Relaxed structures: Fm-3m Rh(100) on P63/mmc InGaO3(11-20)

10 cells of Rh(100) on 1 of InGaO3(11-20), with [01-3] along [1-100]; the film is strained by +0.2% and −4.1% in the plane and +1.8% along its normal. The learned potential PET-MAD placed the film on the substrate, for up to three pairs of terminations. DFT then relaxed up to 6 Å on each side of the interface, with the rest of the substrate held and the rest of the film rigid, and the same atoms of each slab alone.

The strained slab of Fm-3m Rh(100) alone (Rh70), relaxed in r2SCAN+rVV10:
70
Lattice="5.753 0 0 0 12.0271 0 0 0 25.6" pbc="T T F"
Rh 4.705 0.701 7.091
Rh 2.403 1.902 7.091
Rh 0.102 3.104 7.091
Rh 3.554 4.307 7.091
Rh 1.253 5.51 7.091
Rh 4.705 6.712 7.09
Rh 2.403 7.914 7.09
Rh 0.102 9.118 7.09
Rh 3.554 10.322 7.09
Rh 1.252 11.524 7.09
Rh 2.977 0.097 8.952
Rh 0.675 1.3 8.954
Rh 4.127 2.503 8.954
Rh 1.826 3.706 8.953
Rh 5.278 4.909 8.954
Rh 2.977 6.111 8.954
Rh 0.676 7.314 8.953
Rh 4.127 8.516 8.952
Rh 1.826 9.72 8.952
Rh 5.278 10.922 8.953
Rh 4.703 0.701 10.875
Rh 2.401 1.904 10.875
Rh 0.1 3.107 10.875
Rh 3.552 4.309 10.875
Rh 1.25 5.512 10.875
Rh 4.703 6.715 10.875
Rh 2.401 7.917 10.876
Rh 0.1 9.12 10.875
Rh 3.552 10.322 10.875
Rh 1.251 11.525 10.875
Rh 2.977 0.102 12.801
Rh 0.676 1.304 12.801
Rh 4.128 2.507 12.801
Rh 1.827 3.71 12.801
Rh 5.279 4.912 12.801
Rh 2.977 6.115 12.801
Rh 0.676 7.318 12.801
Rh 4.128 8.521 12.801
Rh 1.827 9.723 12.801
Rh 5.279 10.926 12.801
Rh 4.703 0.703 14.729
Rh 2.402 1.905 14.729
Rh 0.1 3.108 14.729
Rh 3.552 4.311 14.729
Rh 1.251 5.514 14.729
Rh 4.703 6.716 14.729
Rh 2.402 7.919 14.729
Rh 0.1 9.122 14.729
Rh 3.552 10.325 14.729
Rh 1.251 11.527 14.729
Rh 2.977 0.098 16.649
Rh 0.676 1.3 16.649
Rh 4.128 2.503 16.649
Rh 1.826 3.706 16.649
Rh 5.278 4.909 16.649
Rh 2.977 6.111 16.649
Rh 0.676 7.314 16.649
Rh 4.128 8.517 16.649
Rh 1.826 9.72 16.649
Rh 5.278 10.922 16.649
Rh 4.705 0.7 18.511
Rh 2.404 1.902 18.511
Rh 0.102 3.105 18.511
Rh 3.554 4.308 18.511
Rh 1.253 5.51 18.511
Rh 4.705 6.713 18.511
Rh 2.404 7.916 18.511
Rh 0.102 9.118 18.511
Rh 3.554 10.321 18.511
Rh 1.253 11.524 18.511
